Relaxed structures from a DFT study of interstitial H in amorphous In-Zn oxide (In:Zn = 1:2)

They can include metastable forms and reference structures, such as a clean host or a free molecule. Learned potentials proposed many of the starting structures, and made any amorphous part.

A periodic cell (HIn24O84Zn48, charge +1), relaxed in r2SCAN:
157
Lattice="12.4829 0 0 0 12.4829 0 0 0 12.4829" pbc="T T T"
O 12.242 11.896 0.067
Zn 2.597 0.062 0.151
In 4.84 7.942 0.308
O 11.602 2.95 0.634
O 8.097 3.789 0.632
O 2.297 4.516 0.666
O 11.787 8.407 0.681
In 8.258 9.06 0.653
Zn 11.433 0.992 0.827
O 8.919 6.881 0.771
O 7.463 11.171 0.826
Zn 5.555 11.451 0.839
O 9.435 0.946 0.939
O 2.804 7.738 0.979
O 2.236 10.783 1.03
O 5.055 2.828 1.141
O 2.2 1.63 1.182
O 5.686 6.061 1.152
Zn 9.726 2.995 1.291
Zn 4.217 4.606 1.445
O 11.281 5.729 1.396
In 0.392 4.465 1.578
O 5.112 9.663 1.712
Zn 6.806 3.143 1.99
In 0.488 11.308 2.144
Zn 3.877 1.69 2.216
Zn 12.294 7.736 2.356
In 8.292 12.253 2.426
O 4.734 12.411 2.489
O 12.187 0.696 2.65
In 9.556 6.04 2.7
O 8.37 8.956 2.717
In 3.493 10.655 2.782
O 1.009 6.316 2.949
Zn 2.741 7.249 2.862
O 9.711 3.903 3.026
O 7.408 1.546 3.118
Zn 6.519 9.462 3.131
Zn 1.304 1.631 3.212
O 3.716 5.56 3.188
Zn 5.745 6.077 3.166
O 12.336 9.636 3.239
O 9.971 11.395 3.171
O 0.592 3.57 3.43
O 6.245 4.252 3.477
O 1.949 11.811 3.624
O 10.84 7.397 3.773
In 10.165 9.443 3.754
O 3.046 2.349 3.865
O 2.914 8.917 3.933
O 6.891 11.282 3.943
Zn 5.845 0.558 4
O 5.695 7.86 3.984
Zn 10.965 0.223 4.104
Zn 8.683 2.621 4.149
Zn 11.298 3.521 4.179
In 2.459 4.331 4.323
O 8.358 6.202 4.364
Zn 0.01 6.063 4.577
Zn 1.115 9.275 4.725
O 10.424 1.936 4.851
Zn 7.11 7.347 5.233
Zn 4.367 8.573 5.262
In 5.907 3.72 5.426
Zn 1.283 12.114 5.436
O 10.977 4.978 5.516
O 5.346 1.598 5.556
O 1.03 1.604 5.659
H 3.87 6.122 5.735
O 0.413 7.708 5.697
Zn 7.214 10.831 5.752
O 11.693 12.065 5.774
O 7.927 3.149 5.859
O 1.297 5.125 5.901
Zn 10.98 7.586 5.917
O 10.234 9.461 5.888
In 3.111 1.857 6.021
O 3.871 3.968 6.028
In 8.841 5.151 6.132
O 6.62 5.662 6.314
O 3.822 6.9 6.313
O 7.144 8.999 6.272
O 1.143 10.355 6.342
O 3.303 12.309 6.479
In 11.597 1.488 6.629
O 4.561 9.805 6.705
Zn 5.169 0.069 6.935
Zn 8.024 1.48 6.923
Zn 11.659 10.512 6.874
Zn 12.178 4.734 7.05
In 1.72 6.867 7.111
O 9.621 6.983 7.13
Zn 8.856 8.79 7.141
O 7.111 12.208 7.058
Zn 5.402 6.314 7.601
In 2.808 10.487 7.562
O 9.817 1.247 7.68
Zn 3.362 4.203 7.947
O 11.852 3.139 7.995
Zn 5.997 9.467 8.004
O 2.661 2.39 8.16
O 8.971 4.657 8.224
O 12.284 6.359 8.33
O 2.078 8.538 8.434
O 5.09 0.916 8.749
Zn 9.535 2.926 8.691
O 5.283 4.542 8.657
O 2.553 5.728 8.722
O 11.521 10.089 8.745
O 7.541 2.109 8.79
Zn 5.726 2.695 8.854
O 5.395 7.706 8.898
O 8.154 9.104 8.892
O 12.206 0.499 9.102
In 10.05 6.309 9.126
In 0.859 2.272 9.212
Zn 7.306 4.885 9.243
In 6.986 0.029 9.412
O 2.732 11.441 9.411
Zn 10.327 0.657 9.515
In 0.192 8.425 9.546
O 5.911 10.725 9.483
Zn 3.401 1.01 9.618
In 3.414 7.49 9.795
Zn 0.729 5.439 9.895
In 9.735 9.919 9.902
Zn 7.026 7.99 10.045
O 8.974 11.922 10.079
O 8.133 6.369 10.261
O 10.699 7.99 10.304
In 0.794 11.725 10.358
Zn 4.32 10.814 10.531
O 9.877 2.401 10.569
O 0.814 3.675 10.726
Zn 4.719 4.512 10.735
O 11.062 5.348 10.747
O 1.851 1.013 10.893
O 3.984 2.737 10.892
O 1.327 7.063 10.854
O 6.672 4.165 10.954
O 0.653 9.812 11.081
O 3.77 9.069 11.229
Zn 11.315 3.515 11.27
O 4.135 6.219 11.336
O 7.008 1.015 11.412
Zn 8.022 2.691 11.358
Zn 5.249 1.674 11.961
Zn 2.255 2.812 11.993
O 6.764 8.159 11.973
O 9.639 10.122 12.002
O 4.427 12.243 11.966
Zn 8.584 12.268 12.013
In 10.822 6.863 12.169
In 7.384 5.728 12.286
Zn 2.337 6.226 12.28
Zn 2.069 9.205 12.305
Zn 11.546 10.092 12.372

A periodic cell (HIn24O84Zn48, charge +1), relaxed in HSE06:
157
Lattice="12.4829 0 0 0 12.4829 0 0 0 12.4829" pbc="T T T"
Zn 2.512 0.015 0.046
In 4.852 7.944 0.283
O 12.203 11.86 0.28
O 8.073 3.782 0.639
O 11.887 8.36 0.606
In 8.255 9.072 0.647
O 11.587 2.955 0.654
O 2.259 4.535 0.657
O 8.914 6.88 0.779
O 7.46 11.189 0.827
Zn 5.532 11.452 0.828
Zn 11.439 1.005 0.931
O 9.424 0.942 0.991
O 2.17 1.61 1.045
O 2.84 7.754 0.956
O 2.25 10.786 1.048
O 5.012 2.81 1.147
O 5.688 6.057 1.123
Zn 9.707 3.002 1.305
Zn 4.194 4.595 1.426
O 11.25 5.708 1.395
In 0.376 4.472 1.586
O 5.113 9.658 1.698
Zn 6.761 3.127 1.996
Zn 3.746 1.655 2.164
In 0.53 11.36 2.196
Zn 12.26 7.776 2.345
In 8.258 12.25 2.444
O 4.693 12.419 2.464
In 9.559 6.045 2.71
O 8.388 9.002 2.697
O 12.188 0.723 2.769
Zn 2.732 7.25 2.824
In 3.501 10.642 2.767
O 0.994 6.358 2.899
O 9.685 3.911 3.04
O 7.397 1.547 3.132
Zn 5.733 6.074 3.134
Zn 6.521 9.462 3.112
O 3.707 5.558 3.16
O 12.292 9.68 3.232
O 9.82 11.439 3.41
Zn 1.173 1.7 3.507
O 0.563 3.663 3.472
O 6.248 4.263 3.484
O 10.821 7.433 3.744
O 1.972 11.734 3.681
O 3.008 2.364 3.849
In 10.157 9.469 3.783
O 2.913 8.903 3.909
O 6.815 11.281 3.933
Zn 5.802 0.568 3.968
O 5.726 7.846 3.97
Zn 10.949 0.231 4.191
Zn 8.677 2.617 4.165
Zn 11.253 3.569 4.212
In 2.492 4.346 4.322
O 8.394 6.212 4.389
Zn 0.078 6.066 4.555
Zn 1.104 9.271 4.695
O 10.431 1.973 4.91
Zn 7.121 7.35 5.237
Zn 4.359 8.516 5.216
In 5.919 3.733 5.422
O 5.329 1.615 5.541
O 10.983 5.051 5.521
Zn 1.309 12.092 5.481
O 1.051 1.605 5.629
O 0.416 7.697 5.687
Zn 7.212 10.839 5.724
H 3.845 6.074 5.786
O 11.732 12.085 5.849
O 7.92 3.164 5.871
O 1.334 5.137 5.889
Zn 10.963 7.528 5.872
O 10.282 9.434 5.916
In 3.135 1.857 6.005
O 3.89 3.974 6.007
In 8.833 5.162 6.155
O 6.626 5.668 6.318
O 3.813 6.882 6.315
O 7.195 9.011 6.274
O 1.158 10.317 6.345
O 3.313 12.309 6.467
O 4.596 9.765 6.642
In 11.601 1.494 6.676
Zn 5.182 0.105 6.94
Zn 8.021 1.481 6.925
Zn 11.685 10.482 6.888
Zn 12.193 4.753 7.033
O 7.115 12.211 7.041
In 1.707 6.871 7.119
O 9.628 6.971 7.153
Zn 8.888 8.782 7.16
In 2.864 10.428 7.48
Zn 5.384 6.308 7.595
O 9.805 1.29 7.698
Zn 3.369 4.194 7.931
O 11.935 3.144 7.959
Zn 6.013 9.449 7.971
O 2.675 2.377 8.127
O 8.963 4.672 8.24
O 12.298 6.35 8.332
O 2.084 8.522 8.434
Zn 9.442 2.927 8.729
O 5.29 4.533 8.653
O 2.57 5.726 8.704
O 5.106 0.897 8.763
O 7.524 2.088 8.799
O 11.619 10.162 8.818
Zn 5.715 2.683 8.929
O 5.416 7.705 8.894
O 8.228 9.11 8.922
O 12.191 0.528 8.99
In 10.059 6.31 9.137
In 0.885 2.262 9.199
Zn 7.293 4.925 9.251
O 2.781 11.372 9.304
In 7.003 0.015 9.412
O 5.946 10.712 9.447
Zn 10.323 0.681 9.515
Zn 3.4 0.97 9.579
In 0.225 8.409 9.592
In 3.426 7.48 9.784
Zn 0.74 5.426 9.887
In 9.783 9.93 9.934
Zn 7.053 8.013 10.048
In 0.808 11.622 10.041
O 8.996 11.923 10.11
O 8.143 6.377 10.287
O 10.733 7.988 10.285
Zn 4.35 10.791 10.495
O 9.869 2.407 10.584
O 0.811 3.648 10.71
Zn 4.718 4.515 10.728
O 1.803 0.9 10.764
O 11.064 5.356 10.757
O 1.351 7.052 10.829
O 3.974 2.731 10.859
O 6.672 4.176 10.95
O 0.686 9.869 11.072
O 3.783 9.058 11.204
Zn 11.316 3.517 11.283
O 4.135 6.22 11.323
O 6.988 1.015 11.404
Zn 7.997 2.692 11.377
O 4.405 12.219 11.926
Zn 5.202 1.647 11.966
Zn 2.245 2.815 11.965
O 6.769 8.19 11.976
O 9.671 10.07 12.016
Zn 8.571 12.308 12.034
In 10.813 6.859 12.176
In 7.393 5.719 12.295
Zn 2.345 6.247 12.282
Zn 2.098 9.242 12.306
Zn 11.585 10.092 12.402

A periodic cell (HIn24O84Zn48, charge -1), relaxed in r2SCAN:
157
Lattice="12.4829 0 0 0 12.4829 0 0 0 12.4829" pbc="T T T"
Zn 2.528 0.025 0.048
O 12.295 11.869 0.186
In 4.883 7.899 0.281
O 8.064 3.693 0.579
O 2.293 4.532 0.625
In 8.391 8.981 0.609
O 11.602 2.932 0.661
O 8.956 6.803 0.702
O 11.397 8.484 0.837
O 7.476 11.108 0.811
Zn 5.569 11.41 0.759
O 9.488 0.875 0.939
Zn 11.494 0.984 0.88
O 2.825 7.755 0.93
O 2.289 10.781 1.043
O 2.149 1.604 1.064
O 5.014 2.787 1.137
O 5.721 6.02 1.099
Zn 9.686 2.923 1.248
Zn 4.207 4.579 1.39
O 11.356 5.739 1.388
In 0.428 4.434 1.58
O 5.13 9.623 1.671
Zn 6.773 3.099 1.967
Zn 3.747 1.666 2.183
In 0.571 11.336 2.193
Zn 12.291 7.733 2.321
In 8.307 12.191 2.395
O 4.701 12.4 2.357
In 9.574 6.041 2.645
O 12.227 0.704 2.726
O 8.422 8.918 2.679
Zn 2.79 7.267 2.821
In 3.551 10.624 2.777
O 1.047 6.386 2.928
O 9.712 3.891 2.966
O 7.431 1.497 3.058
O 3.74 5.563 3.088
Zn 6.555 9.396 3.075
Zn 5.764 6.024 3.151
O 12.371 9.639 3.241
O 9.94 11.372 3.269
Zn 1.168 1.74 3.48
O 0.569 3.7 3.496
O 6.217 4.188 3.484
In 10.21 9.401 3.737
O 2.019 11.741 3.688
O 2.975 2.42 3.81
O 10.862 7.36 3.775
Zn 5.819 0.491 3.854
O 5.714 7.821 3.946
O 2.948 8.9 3.911
O 6.861 11.227 3.878
Zn 8.718 2.557 4.082
Zn 10.992 0.17 4.15
Zn 11.25 3.571 4.182
O 8.354 6.187 4.302
In 2.557 4.445 4.38
Zn 0.062 6.045 4.552
Zn 1.15 9.225 4.707
O 10.48 1.92 4.817
Zn 7.112 7.33 5.219
Zn 4.347 8.433 5.284
O 5.214 1.453 5.354
In 5.919 3.645 5.441
O 10.964 5.007 5.526
Zn 1.343 12.07 5.492
O 1.017 1.601 5.6
O 0.421 7.685 5.706
Zn 7.119 10.885 5.725
O 8.034 3.13 5.767
O 11.753 12.04 5.826
O 1.275 5.11 5.928
Zn 10.991 7.506 5.906
O 10.323 9.425 5.893
In 3.102 1.869 5.982
O 3.827 3.913 6.029
In 8.818 5.135 6.096
O 7.2 9.03 6.203
O 6.657 5.666 6.3
O 3.744 6.976 6.39
O 1.189 10.27 6.357
In 11.591 1.483 6.631
O 4.652 9.893 6.583
O 3.204 12.337 6.559
Zn 5.13 0.129 6.899
Zn 11.728 10.448 6.887
Zn 7.981 1.569 6.979
O 7.082 12.268 7.038
H 6.005 2.864 7.082
Zn 12.163 4.759 7.063
In 1.786 6.864 7.089
O 9.596 6.967 7.109
Zn 8.889 8.799 7.087
Zn 5.238 6.287 7.403
In 2.888 10.406 7.518
O 9.793 1.296 7.653
Zn 3.336 4.226 7.943
Zn 6.043 9.457 7.918
O 11.844 3.146 7.99
O 2.625 2.405 8.154
O 8.892 4.643 8.205
O 12.243 6.355 8.362
O 2.078 8.487 8.55
Zn 5.765 2.727 8.661
Zn 9.567 2.969 8.715
O 5.176 4.67 8.74
O 5.082 0.905 8.765
O 2.465 5.716 8.822
O 5.497 7.706 8.798
O 8.219 9.124 8.846
O 11.67 10.146 8.825
O 12.174 0.479 8.973
O 7.583 2.075 8.966
In 9.964 6.301 9.118
In 0.835 2.231 9.208
Zn 7.179 4.961 9.166
In 6.956 0.01 9.421
O 5.939 10.668 9.447
O 2.751 11.329 9.357
Zn 10.302 0.658 9.465
Zn 3.4 1.035 9.609
In 0.198 8.327 9.606
In 3.6 7.459 9.676
Zn 0.688 5.372 9.875
In 9.782 9.938 9.875
Zn 7.051 8.059 10.022
O 8.968 11.911 10.024
In 0.774 11.577 10.107
O 8.057 6.385 10.205
O 10.664 7.99 10.272
Zn 4.338 10.786 10.478
O 9.9 2.335 10.563
O 0.761 3.622 10.735
Zn 4.684 4.476 10.727
O 10.838 5.251 10.734
O 1.787 0.888 10.773
O 3.926 2.704 10.915
O 6.647 4.157 10.915
O 0.668 9.764 11.137
Zn 7.952 2.627 11.203
O 0.761 6.868 11.176
O 3.812 9.015 11.167
Zn 11.281 3.479 11.297
O 4.055 6.213 11.311
O 6.98 0.93 11.462
O 6.799 8.207 11.949
O 4.395 12.192 11.901
Zn 5.217 1.635 11.96
Zn 2.22 2.806 11.977
O 9.65 10.206 11.956
Zn 8.615 12.21 11.997
In 11.024 6.819 12.104
In 7.44 5.657 12.236
Zn 2.268 6.268 12.237
Zn 2.177 9.271 12.288
Zn 11.561 10.121 12.418

A periodic cell (HIn24O84Zn48, charge -1), relaxed in HSE06:
157
Lattice="12.4829 0 0 0 12.4829 0 0 0 12.4829" pbc="T T T"
Zn 2.502 0.004 0.005
In 4.883 7.902 0.261
O 12.262 11.849 0.3
O 8.051 3.692 0.588
O 2.262 4.542 0.631
In 8.379 8.984 0.605
O 11.6 2.94 0.675
O 8.937 6.805 0.72
O 11.443 8.467 0.79
O 7.474 11.123 0.822
Zn 5.557 11.406 0.766
Zn 11.487 0.991 0.936
O 2.843 7.761 0.908
O 9.479 0.873 0.966
O 2.147 1.587 1.015
O 2.284 10.778 1.045
O 4.995 2.78 1.149
O 5.709 6.023 1.084
Zn 9.681 2.936 1.256
Zn 4.187 4.57 1.392
O 11.323 5.725 1.379
In 0.41 4.459 1.594
O 5.122 9.615 1.666
Zn 6.753 3.094 1.982
Zn 3.701 1.647 2.173
In 0.585 11.354 2.219
Zn 12.261 7.768 2.329
In 8.294 12.192 2.405
O 4.675 12.39 2.358
In 9.573 6.049 2.652
O 8.43 8.953 2.661
O 12.232 0.711 2.779
Zn 2.773 7.262 2.789
In 3.543 10.608 2.759
O 1.023 6.412 2.89
O 9.699 3.903 2.974
O 7.433 1.496 3.07
O 3.718 5.558 3.087
Zn 5.742 6.023 3.135
Zn 6.552 9.399 3.066
O 12.337 9.67 3.246
O 9.852 11.399 3.399
O 0.552 3.751 3.513
O 6.21 4.198 3.499
Zn 1.113 1.792 3.558
O 2.024 11.687 3.707
Zn 5.807 0.484 3.844
O 2.947 2.426 3.808
O 10.84 7.391 3.754
In 10.194 9.424 3.754
O 5.727 7.814 3.945
O 2.943 8.888 3.892
O 6.833 11.225 3.876
Zn 8.721 2.56 4.093
Zn 10.988 0.178 4.186
Zn 11.224 3.602 4.201
O 8.388 6.199 4.325
In 2.585 4.436 4.397
Zn 0.115 6.039 4.544
Zn 1.143 9.225 4.694
O 10.493 1.942 4.845
Zn 7.121 7.332 5.217
O 5.199 1.457 5.337
Zn 4.334 8.404 5.262
In 5.934 3.647 5.449
O 10.974 5.053 5.53
Zn 1.349 12.068 5.501
O 1.029 1.601 5.628
O 0.425 7.671 5.698
Zn 7.144 10.888 5.713
O 8.045 3.152 5.774
O 1.307 5.109 5.926
Zn 10.975 7.474 5.866
O 10.331 9.406 5.897
O 11.767 12.053 5.857
In 3.112 1.859 5.974
O 3.847 3.892 6.027
In 8.817 5.147 6.114
O 7.223 9.037 6.21
O 6.659 5.665 6.3
O 3.733 6.966 6.394
O 1.196 10.26 6.355
O 3.222 12.334 6.549
O 4.654 9.857 6.564
In 11.593 1.485 6.65
Zn 5.147 0.162 6.905
Zn 11.731 10.431 6.874
Zn 7.984 1.574 6.984
O 7.092 12.273 7.025
H 6.033 2.785 7.052
Zn 12.175 4.767 7.057
In 1.781 6.865 7.093
O 9.607 6.958 7.128
Zn 8.901 8.782 7.101
Zn 5.235 6.285 7.399
In 2.91 10.393 7.47
O 9.796 1.321 7.662
Zn 3.332 4.218 7.933
Zn 6.044 9.448 7.906
O 11.885 3.142 7.972
O 2.629 2.397 8.151
O 8.897 4.657 8.217
O 12.257 6.349 8.362
Zn 5.779 2.721 8.648
O 2.071 8.47 8.551
Zn 9.546 2.975 8.732
O 5.194 4.648 8.722
O 5.098 0.9 8.776
O 2.48 5.716 8.811
O 5.498 7.699 8.802
O 11.678 10.143 8.826
O 12.172 0.481 8.945
O 8.251 9.114 8.866
O 7.591 2.073 8.979
In 9.97 6.305 9.13
In 0.844 2.216 9.198
Zn 7.188 4.976 9.186
O 2.774 11.283 9.303
In 6.968 0.012 9.427
O 5.96 10.675 9.424
Zn 10.299 0.669 9.466
Zn 3.413 1.062 9.608
In 0.207 8.319 9.62
In 3.599 7.462 9.667
Zn 0.701 5.369 9.87
In 9.795 9.936 9.886
Zn 7.06 8.058 10.027
In 0.802 11.537 9.97
O 8.979 11.907 10.036
O 8.07 6.388 10.234
O 10.682 7.988 10.266
Zn 4.354 10.783 10.451
O 9.906 2.342 10.57
O 1.777 0.827 10.718
O 0.761 3.601 10.714
Zn 4.692 4.478 10.706
O 10.844 5.26 10.739
O 3.917 2.708 10.916
O 6.649 4.172 10.924
O 3.817 9.012 11.15
O 0.675 9.803 11.11
Zn 7.943 2.627 11.211
O 0.776 6.869 11.161
Zn 11.291 3.483 11.305
O 4.052 6.214 11.289
O 6.974 0.931 11.457
O 4.393 12.18 11.887
Zn 5.199 1.625 11.966
Zn 2.212 2.82 11.975
O 6.791 8.233 11.953
O 9.645 10.181 11.955
Zn 8.607 12.217 12.009
In 11.019 6.815 12.105
Zn 2.278 6.273 12.229
In 7.442 5.647 12.254
Zn 2.184 9.288 12.27
Zn 11.566 10.126 12.404

A periodic cell (HIn24O84Zn48, charge +1), relaxed in r2SCAN:
157
Lattice="12.4829 0 0 0 12.4829 0 0 0 12.4829" pbc="T T T"
O 12.258 11.892 0.084
Zn 2.659 0.11 0.184
In 4.879 7.932 0.287
O 8.101 3.742 0.605
O 2.31 4.55 0.625
In 8.403 8.982 0.616
O 11.629 2.951 0.657
O 8.945 6.81 0.719
Zn 11.455 0.997 0.848
O 7.489 11.134 0.826
Zn 5.597 11.44 0.831
O 9.465 0.937 0.905
O 2.819 7.76 0.912
O 11.322 8.505 0.873
O 2.273 10.819 1.025
O 5.064 2.816 1.143
O 5.694 6.026 1.085
O 2.226 1.663 1.22
Zn 9.741 2.993 1.278
Zn 4.201 4.593 1.399
O 11.341 5.743 1.385
In 0.441 4.473 1.599
O 5.117 9.653 1.703
Zn 6.819 3.116 1.975
In 0.524 11.312 2.155
Zn 3.91 1.701 2.263
Zn 12.265 7.734 2.325
In 8.33 12.245 2.382
O 4.764 12.408 2.485
O 12.232 0.703 2.665
In 9.574 6.066 2.661
O 8.408 8.915 2.686
Zn 2.733 7.213 2.765
In 3.529 10.651 2.782
O 1.002 6.36 2.925
O 9.735 3.924 3.002
O 7.451 1.531 3.097
O 3.731 5.549 3.144
Zn 5.788 6.022 3.105
Zn 6.568 9.451 3.072
O 10.02 11.386 3.114
Zn 1.328 1.691 3.198
O 12.385 9.631 3.238
O 0.645 3.616 3.47
O 6.256 4.211 3.472
O 1.99 11.788 3.634
In 10.205 9.429 3.694
O 10.858 7.382 3.789
O 3.067 2.352 3.909
O 5.753 7.813 3.901
O 2.897 8.887 3.861
O 6.95 11.267 3.908
Zn 5.898 0.54 3.984
Zn 10.957 0.23 4.079
Zn 8.706 2.638 4.118
Zn 11.321 3.554 4.16
O 8.367 6.202 4.335
In 2.573 4.365 4.426
Zn 0.066 6.054 4.585
Zn 1.134 9.232 4.731
O 10.457 1.953 4.821
Zn 4.247 8.165 5.049
Zn 7.117 7.341 5.222
In 5.918 3.708 5.431
Zn 1.21 12.079 5.379
O 5.392 1.573 5.537
O 10.993 4.984 5.517
O 1.066 1.531 5.707
O 0.418 7.698 5.726
Zn 7.353 10.867 5.703
O 7.948 3.141 5.829
O 10.211 9.462 5.843
O 11.657 12.054 5.761
O 1.306 5.105 5.939
Zn 10.973 7.571 5.884
In 3.139 1.781 6.049
O 3.894 3.865 6.106
In 8.851 5.147 6.101
O 7.106 9.039 6.236
O 6.643 5.645 6.292
O 1.131 10.353 6.337
O 3.752 6.988 6.469
O 3.445 12.219 6.505
In 11.603 1.496 6.603
Zn 8.059 1.498 6.909
O 4.37 9.497 6.854
Zn 11.629 10.492 6.859
Zn 5.266 0.129 6.971
O 7.178 12.203 7.041
Zn 12.168 4.743 7.068
In 1.747 6.86 7.136
O 9.612 6.984 7.111
H 4.143 8.569 7.106
Zn 8.843 8.772 7.09
Zn 5.277 6.259 7.46
In 2.71 10.555 7.631
O 9.841 1.26 7.67
O 11.857 3.126 7.989
Zn 3.301 4.214 7.978
Zn 6.132 9.484 8.001
O 2.64 2.371 8.186
O 8.947 4.65 8.19
O 12.26 6.352 8.35
O 2.043 8.531 8.56
Zn 9.558 2.944 8.694
O 5.24 4.577 8.659
O 11.519 10.049 8.724
O 5.096 0.97 8.77
O 7.548 2.121 8.765
O 2.495 5.734 8.841
O 5.482 7.687 8.826
O 8.129 9.113 8.845
Zn 5.744 2.744 8.874
In 10.001 6.301 9.116
O 12.214 0.455 9.159
In 0.836 2.24 9.225
Zn 7.261 4.909 9.182
In 6.995 0.067 9.412
O 5.865 10.79 9.381
Zn 10.332 0.647 9.497
O 2.704 11.468 9.474
In 0.149 8.386 9.589
Zn 3.408 1.059 9.655
In 3.564 7.516 9.701
In 9.723 9.927 9.849
Zn 0.657 5.401 9.903
Zn 7.042 7.981 10.048
O 8.957 11.923 10.01
O 8.086 6.352 10.222
O 10.63 7.99 10.299
Zn 4.34 10.845 10.519
In 0.788 11.73 10.475
O 9.88 2.361 10.555
O 0.777 3.646 10.733
Zn 4.707 4.535 10.734
O 10.891 5.263 10.725
O 1.863 1.026 10.948
O 3.984 2.754 10.915
O 6.663 4.134 10.911
O 0.631 9.77 11.149
O 0.77 6.922 11.168
O 3.811 9.07 11.18
Zn 8.036 2.666 11.332
Zn 11.295 3.483 11.29
O 4.069 6.25 11.298
O 7.022 0.993 11.413
O 9.614 10.221 11.931
Zn 5.274 1.688 11.961
Zn 2.243 2.83 12
O 6.798 8.202 11.963
O 4.461 12.242 11.965
Zn 8.617 12.205 11.988
In 11.01 6.83 12.111
In 7.433 5.676 12.247
Zn 2.266 6.271 12.203
Zn 2.155 9.275 12.286
Zn 11.508 10.105 12.401

A periodic cell (HIn24O84Zn48, charge +1), relaxed in HSE06:
157
Lattice="12.4829 0 0 0 12.4829 0 0 0 12.4829" pbc="T T T"
O 12.265 11.876 0.112
Zn 2.669 0.106 0.182
In 4.88 7.931 0.268
O 8.093 3.734 0.608
O 2.283 4.554 0.617
In 8.4 8.973 0.615
O 11.632 2.95 0.659
O 8.925 6.801 0.737
O 11.333 8.49 0.838
O 7.491 11.144 0.839
Zn 5.594 11.431 0.847
O 9.467 0.926 0.918
Zn 11.455 0.989 0.865
O 2.837 7.763 0.896
O 2.278 10.815 1.026
O 5.686 6.022 1.064
O 2.224 1.657 1.219
O 5.054 2.808 1.153
Zn 9.743 2.996 1.281
Zn 4.182 4.582 1.394
O 11.316 5.73 1.372
In 0.426 4.494 1.595
O 5.11 9.642 1.705
Zn 6.806 3.114 1.988
In 0.544 11.314 2.156
Zn 3.898 1.686 2.268
Zn 12.238 7.758 2.323
In 8.325 12.246 2.387
O 4.747 12.394 2.498
O 12.241 0.685 2.679
In 9.575 6.068 2.668
Zn 2.719 7.21 2.743
O 8.416 8.936 2.671
In 3.526 10.633 2.773
O 0.981 6.38 2.891
O 9.726 3.931 3.002
O 7.457 1.527 3.103
O 3.708 5.54 3.136
Zn 5.759 6.021 3.086
Zn 6.57 9.448 3.067
Zn 1.308 1.729 3.182
O 12.359 9.653 3.228
O 9.966 11.401 3.197
O 0.639 3.647 3.46
O 6.248 4.22 3.482
O 1.989 11.724 3.648
In 10.193 9.441 3.707
O 10.843 7.401 3.773
O 3.052 2.356 3.909
O 5.757 7.804 3.907
O 2.896 8.875 3.851
O 6.934 11.261 3.912
Zn 5.901 0.529 3.987
Zn 10.974 0.227 4.102
Zn 8.711 2.638 4.126
Zn 11.31 3.574 4.161
In 2.582 4.356 4.428
O 8.395 6.205 4.354
Zn 0.1 6.069 4.575
Zn 1.129 9.246 4.719
O 10.469 1.963 4.822
Zn 4.243 8.166 5.043
Zn 7.116 7.329 5.222
In 5.926 3.706 5.431
Zn 1.215 12.085 5.385
O 5.384 1.582 5.53
O 10.999 5.01 5.512
O 1.073 1.535 5.704
O 0.419 7.699 5.721
Zn 7.356 10.862 5.701
O 7.95 3.149 5.833
O 10.214 9.451 5.844
O 11.667 12.069 5.792
O 1.329 5.121 5.92
Zn 10.962 7.555 5.865
In 3.137 1.782 6.04
O 3.902 3.858 6.096
In 8.852 5.15 6.113
O 7.119 9.036 6.242
O 6.641 5.639 6.295
O 1.138 10.352 6.341
O 3.745 7.015 6.479
O 3.444 12.236 6.521
In 11.607 1.512 6.593
Zn 8.069 1.494 6.914
O 4.364 9.501 6.868
Zn 11.634 10.484 6.861
Zn 5.268 0.163 6.987
O 7.177 12.206 7.03
Zn 12.18 4.755 7.053
In 1.743 6.869 7.135
O 9.62 6.973 7.125
H 4.128 8.573 7.095
Zn 8.848 8.755 7.1
Zn 5.266 6.257 7.453
In 2.713 10.563 7.622
O 9.857 1.285 7.672
O 11.907 3.12 7.956
Zn 3.308 4.204 7.973
Zn 6.132 9.468 8.005
O 2.642 2.363 8.183
O 8.948 4.66 8.196
O 12.268 6.347 8.342
O 2.035 8.523 8.564
Zn 9.523 2.945 8.707
O 5.248 4.568 8.656
O 11.502 10.029 8.726
O 5.111 0.967 8.795
O 7.554 2.107 8.767
O 2.507 5.739 8.82
O 5.483 7.676 8.833
Zn 5.757 2.738 8.935
O 8.141 9.101 8.858
In 10.005 6.301 9.125
O 12.222 0.458 9.198
In 0.841 2.233 9.211
Zn 7.26 4.931 9.187
In 7.006 0.059 9.412
O 5.88 10.794 9.372
Zn 10.331 0.654 9.494
O 2.702 11.457 9.464
Zn 3.407 1.058 9.645
In 0.147 8.389 9.594
In 3.563 7.522 9.687
Zn 0.665 5.405 9.893
In 9.722 9.921 9.851
O 8.964 11.916 10.013
Zn 7.047 7.976 10.06
O 8.092 6.349 10.249
O 10.637 7.981 10.296
Zn 4.351 10.847 10.507
In 0.804 11.734 10.48
O 9.883 2.368 10.557
O 0.776 3.634 10.707
Zn 4.712 4.549 10.722
O 10.892 5.269 10.726
O 1.876 1.014 10.947
O 3.992 2.763 10.915
O 6.667 4.133 10.907
O 0.635 9.784 11.135
O 0.776 6.925 11.151
O 3.817 9.067 11.164
Zn 8.038 2.658 11.339
Zn 11.305 3.486 11.288
O 4.063 6.261 11.279
O 7.022 0.992 11.402
O 9.602 10.198 11.925
Zn 5.269 1.682 11.963
Zn 2.238 2.827 11.992
O 6.792 8.226 11.973
O 4.47 12.236 11.969
Zn 8.605 12.202 11.992
In 11.001 6.823 12.107
Zn 2.271 6.278 12.194
In 7.439 5.656 12.258
Zn 2.167 9.283 12.27
Zn 11.502 10.1 12.381
